Relaxed structures from a DFT study of CHCHCHCHC adsorbed on Al/Ni-terminated NiAl(110)

They can include metastable forms and reference structures, such as a clean host or a free molecule. Learned potentials proposed many of the starting structures, and made any amorphous part.

A slab (Al32C5H4Ni32), relaxed in rev-vdW-DF2 with the first 32 atoms held:
73
Lattice="9.9787 0 0 -3.3262 9.408 0 0 0 22.5" pbc="T T F"
Ni 0 0 6
Al 2.495 0 6
Ni 4.989 0 6
Al 7.484 0 6
Al -0.832 2.352 6
Ni 1.663 2.352 6
Al 4.158 2.352 6
Ni 6.652 2.352 6
Ni -1.663 4.704 6
Al 0.832 4.704 6
Ni 3.326 4.704 6
Al 5.821 4.704 6
Al -2.495 7.056 6
Ni 0 7.056 6
Al 2.495 7.056 6
Ni 4.989 7.056 6
Al 0.832 1.176 8.037
Ni 3.326 1.176 8.037
Al 5.821 1.176 8.037
Ni 8.316 1.176 8.037
Ni 0 3.528 8.037
Al 2.495 3.528 8.037
Ni 4.989 3.528 8.037
Al 7.484 3.528 8.037
Al -0.832 5.88 8.037
Ni 1.663 5.88 8.037
Al 4.158 5.88 8.037
Ni 6.653 5.88 8.037
Ni -1.663 8.232 8.037
Al 0.832 8.232 8.037
Ni 3.326 8.232 8.037
Al 5.821 8.232 8.037
Al 7.497 0.015 10.033
Ni 1.672 2.35 10.043
Ni 6.639 2.362 10.014
Al 0.818 4.694 10.038
Al 5.814 4.711 10.031
Ni -3.307 9.4 10.028
Al -0.825 9.405 10.027
Al 4.165 2.345 10.052
Al -0.826 2.363 10.054
Ni -1.651 4.732 10.075
Ni 3.305 4.734 10.089
Ni 0.005 7.05 10.067
Al 2.488 7.046 10.098
Ni 4.967 7.045 10.062
Al 7.474 7.058 10.059
Ni 1.663 9.376 10.057
Ni 3.353 1.104 11.977
Ni 8.336 1.193 11.968
Ni -0.007 3.471 12.041
Ni 5.001 3.574 11.972
Ni 6.595 5.868 11.984
Ni -1.612 8.242 11.969
Al 2.585 3.392 12.137
Al 7.447 3.52 12.117
Ni 3.46 8.39 12.065
Al 0.852 1.137 12.155
Al 5.83 1.228 12.159
Ni 1.554 5.544 12.186
Al -0.932 5.925 12.208
Al 4.101 5.926 12.214
Al 0.886 8.199 12.152
Al 5.885 8.247 12.174
C 2.463 7.015 13.088
C 0.43 4.892 13.61
H -0.019 3.839 13.765
C 2.163 7.272 14.457
C 0.512 5.456 14.894
H 2.681 8.116 14.933
C 1.267 6.577 15.273
H -0.051 4.965 15.699
H 1.169 6.916 16.307

A slab (Al32C5H4Ni32), relaxed in rev-vdW-DF2 with the first 32 atoms held:
73
Lattice="9.9787 0 0 -3.3262 9.408 0 0 0 22.5" pbc="T T F"
Ni 0 0 6
Al 2.495 0 6
Ni 4.989 0 6
Al 7.484 0 6
Al -0.832 2.352 6
Ni 1.663 2.352 6
Al 4.158 2.352 6
Ni 6.652 2.352 6
Ni -1.663 4.704 6
Al 0.832 4.704 6
Ni 3.326 4.704 6
Al 5.821 4.704 6
Al -2.495 7.056 6
Ni 0 7.056 6
Al 2.495 7.056 6
Ni 4.989 7.056 6
Al 0.832 1.176 8.037
Ni 3.326 1.176 8.037
Al 5.821 1.176 8.037
Ni 8.316 1.176 8.037
Ni 0 3.528 8.037
Al 2.495 3.528 8.037
Ni 4.989 3.528 8.037
Al 7.484 3.528 8.037
Al -0.832 5.88 8.037
Ni 1.663 5.88 8.037
Al 4.158 5.88 8.037
Ni 6.653 5.88 8.037
Ni -1.663 8.232 8.037
Al 0.832 8.232 8.037
Ni 3.326 8.232 8.037
Al 5.821 8.232 8.037
Ni 0.011 0.01 10.021
Al 2.497 0.004 10.034
Ni 1.676 2.352 10.036
Al 9.137 2.356 10.035
Al 0.806 4.686 10.013
Ni 8.283 4.718 10.003
Al -2.499 7.077 10.043
Ni 1.656 9.406 10.028
Al 7.483 0.006 10.065
Al 4.146 2.376 10.075
Ni 6.619 2.38 10.052
Ni 3.304 4.746 10.076
Al 5.784 4.708 10.065
Ni 4.952 7.031 10.095
Ni 0.01 7.07 10.06
Al 2.483 7.07 10.09
Ni 6.644 5.931 11.936
Ni 3.31 1.144 11.967
Ni 8.341 1.22 11.979
Ni -0.016 3.508 11.968
Ni 1.446 5.72 12.015
Ni -1.622 8.259 11.975
Al 5.817 1.221 12.141
Ni 4.98 3.513 12.07
Al 7.515 3.545 12.116
Al 0.875 8.238 12.147
Al 0.84 1.189 12.185
Al 2.473 3.517 12.215
Al -0.928 5.872 12.162
Al 4.065 5.973 12.227
Al 5.891 8.283 12.166
Ni 3.468 8.458 12.187
C 2.427 7.061 13.05
C 4.169 4.557 13.684
H 5.023 3.838 13.879
C 2.197 6.856 14.449
C 3.519 4.766 14.911
H 1.56 7.594 14.962
C 2.647 5.817 15.259
H 3.757 4.075 15.73
H 2.301 5.828 16.296

A slab (Al32C5H4Ni32), relaxed in rev-vdW-DF2 with the first 32 atoms held:
73
Lattice="9.9787 0 0 -3.3262 9.408 0 0 0 22.5" pbc="T T F"
Ni 0 0 6
Al 2.495 0 6
Ni 4.989 0 6
Al 7.484 0 6
Al -0.832 2.352 6
Ni 1.663 2.352 6
Al 4.158 2.352 6
Ni 6.652 2.352 6
Ni -1.663 4.704 6
Al 0.832 4.704 6
Ni 3.326 4.704 6
Al 5.821 4.704 6
Al -2.495 7.056 6
Ni 0 7.056 6
Al 2.495 7.056 6
Ni 4.989 7.056 6
Al 0.832 1.176 8.037
Ni 3.326 1.176 8.037
Al 5.821 1.176 8.037
Ni 8.316 1.176 8.037
Ni 0 3.528 8.037
Al 2.495 3.528 8.037
Ni 4.989 3.528 8.037
Al 7.484 3.528 8.037
Al -0.832 5.88 8.037
Ni 1.663 5.88 8.037
Al 4.158 5.88 8.037
Ni 6.653 5.88 8.037
Ni -1.663 8.232 8.037
Al 0.832 8.232 8.037
Ni 3.326 8.232 8.037
Al 5.821 8.232 8.037
Al 2.492 -0.001 10.041
Al 9.097 2.308 10.043
Al 4.141 2.357 10.006
Ni 3.305 4.716 10.038
Al -2.483 7.051 10.022
Ni 0.004 7.058 10.036
Ni 5.001 7.065 10.018
Ni 1.651 9.404 10.014
Al 7.477 0.02 10.083
Ni 1.644 2.387 10.071
Ni 6.634 2.39 10.077
Ni -1.625 4.67 10.139
Al 0.839 4.718 10.102
Al 5.83 4.727 10.05
Al 2.492 7.055 10.076
Ni 6.624 9.394 10.054
Ni 4.906 3.551 11.898
Ni 3.337 1.224 11.952
Ni -0.091 3.291 12.018
Ni 6.709 5.931 11.973
Ni -1.66 8.199 11.97
Ni 3.321 8.239 11.985
Al 0.904 1.083 12.068
Al 5.788 1.186 12.094
Al -0.759 5.913 12.132
Ni 8.281 1.127 12.173
Al 2.522 3.576 12.174
Al 4.218 5.918 12.15
Ni 1.726 6.126 12.232
Al 5.823 8.209 12.171
Al 0.82 8.334 12.198
Al 7.337 3.596 12.278
C 1.011 4.62 13.113
C 7.493 2.255 13.774
C 0.034 3.975 13.914
C -0.008 2.507 13.956
C 8.735 1.776 14.229
H 6.623 1.889 14.345
H 0.931 2.024 14.28
H -0.767 4.51 14.451
H 8.789 0.956 14.957

A slab (Al32C5H4Ni32), relaxed in rev-vdW-DF2 with the first 32 atoms held:
73
Lattice="9.9787 0 0 -3.3262 9.408 0 0 0 22.5" pbc="T T F"
Ni 0 0 6
Al 2.495 0 6
Ni 4.989 0 6
Al 7.484 0 6
Al -0.832 2.352 6
Ni 1.663 2.352 6
Al 4.158 2.352 6
Ni 6.652 2.352 6
Ni -1.663 4.704 6
Al 0.832 4.704 6
Ni 3.326 4.704 6
Al 5.821 4.704 6
Al -2.495 7.056 6
Ni 0 7.056 6
Al 2.495 7.056 6
Ni 4.989 7.056 6
Al 0.832 1.176 8.037
Ni 3.326 1.176 8.037
Al 5.821 1.176 8.037
Ni 8.316 1.176 8.037
Ni 0 3.528 8.037
Al 2.495 3.528 8.037
Ni 4.989 3.528 8.037
Al 7.484 3.528 8.037
Al -0.832 5.88 8.037
Ni 1.663 5.88 8.037
Al 4.158 5.88 8.037
Ni 6.653 5.88 8.037
Ni -1.663 8.232 8.037
Al 0.832 8.232 8.037
Ni 3.326 8.232 8.037
Al 5.821 8.232 8.037
Ni 4.938 0.017 10.035
Ni 1.63 2.357 10.046
Ni 3.341 4.699 10.015
Al 5.828 4.697 10.04
Ni 4.995 7.037 10.011
Ni -0.037 7.09 10.024
Al 2.492 7.054 10.028
Al 4.132 9.396 10.041
Ni -0.017 0.049 10.081
Al 2.46 0.02 10.057
Al 4.143 2.352 10.082
Ni 6.663 2.358 10.058
Al 9.125 2.373 10.075
Al 0.828 4.726 10.05
Ni 8.313 4.701 10.066
Al -2.501 7.082 10.094
Ni 5.043 3.539 11.988
Ni 6.647 5.818 11.983
Ni 1.694 5.907 11.975
Ni 3.308 8.185 11.97
Ni 8.153 0.93 12.117
Ni 3.293 1.178 12.053
Al 0.738 1.316 12.098
Al 2.564 3.583 12.144
Al 5.805 8.133 12.135
Al 0.878 8.185 12.082
Ni -1.673 8.327 12.096
Al 5.752 1.153 12.156
Al 7.543 3.498 12.175
Ni 0.147 3.784 12.151
Al 4.169 5.867 12.18
Al -0.849 5.986 12.174
C 9.128 2.358 13.027
C 1.806 0.512 13.608
H 2.864 0.247 13.818
C 8.999 1.95 14.392
C 1.158 0.65 14.858
H 8.108 2.299 14.935
C -0.095 1.198 15.181
H 1.718 0.289 15.731
H 9.58 1.074 16.224

A slab (Al32C5H4Ni32), relaxed in rev-vdW-DF2 with the first 32 atoms held:
73
Lattice="9.9787 0 0 -3.3262 9.408 0 0 0 22.5" pbc="T T F"
Ni 0 0 6
Al 2.495 0 6
Ni 4.989 0 6
Al 7.484 0 6
Al -0.832 2.352 6
Ni 1.663 2.352 6
Al 4.158 2.352 6
Ni 6.652 2.352 6
Ni -1.663 4.704 6
Al 0.832 4.704 6
Ni 3.326 4.704 6
Al 5.821 4.704 6
Al -2.495 7.056 6
Ni 0 7.056 6
Al 2.495 7.056 6
Ni 4.989 7.056 6
Al 0.832 1.176 8.037
Ni 3.326 1.176 8.037
Al 5.821 1.176 8.037
Ni 8.316 1.176 8.037
Ni 0 3.528 8.037
Al 2.495 3.528 8.037
Ni 4.989 3.528 8.037
Al 7.484 3.528 8.037
Al -0.832 5.88 8.037
Ni 1.663 5.88 8.037
Al 4.158 5.88 8.037
Ni 6.653 5.88 8.037
Ni -1.663 8.232 8.037
Al 0.832 8.232 8.037
Ni 3.326 8.232 8.037
Al 5.821 8.232 8.037
Ni -1.627 4.684 10.022
Ni 3.336 4.719 10.025
Al 5.839 4.705 10.034
Ni 0.002 7.024 9.997
Al 7.486 7.038 10.016
Al 2.499 7.076 10.021
Ni 4.991 7.055 10.01
Al -0.837 9.379 10.037
Al 4.149 9.394 10.024
Ni 4.995 0.037 10.077
Ni 9.964 0.014 10.068
Ni 6.66 2.337 10.065
Al -0.792 2.352 10.077
Al 4.182 2.36 10.116
Al 0.838 4.668 10.097
Ni 1.703 2.343 10.157
Ni 8.242 1.114 11.923
Ni 1.72 5.949 11.926
Ni -1.677 8.116 11.949
Ni 3.249 0.996 12.024
Ni 6.692 5.889 11.957
Ni 3.327 8.229 11.97
Ni -0.031 3.502 12.147
Al 2.597 3.63 12.113
Al 7.525 3.555 12.101
Ni 5.109 3.729 12.113
Al 0.825 8.168 12.131
Al 5.817 8.192 12.149
Al 0.856 1.014 12.23
Al -0.792 5.854 12.159
Al 4.196 5.95 12.165
Al 5.86 1.137 12.255
C 4.425 2.222 13.096
C 0.161 2.109 13.734
C 3.281 2.061 13.901
C 2.38 3.237 14.148
H 9.171 1.936 14.222
C 0.955 3.099 14.336
H 3.173 1.201 14.581
H 2.856 4.048 14.714
H 0.49 3.802 15.042
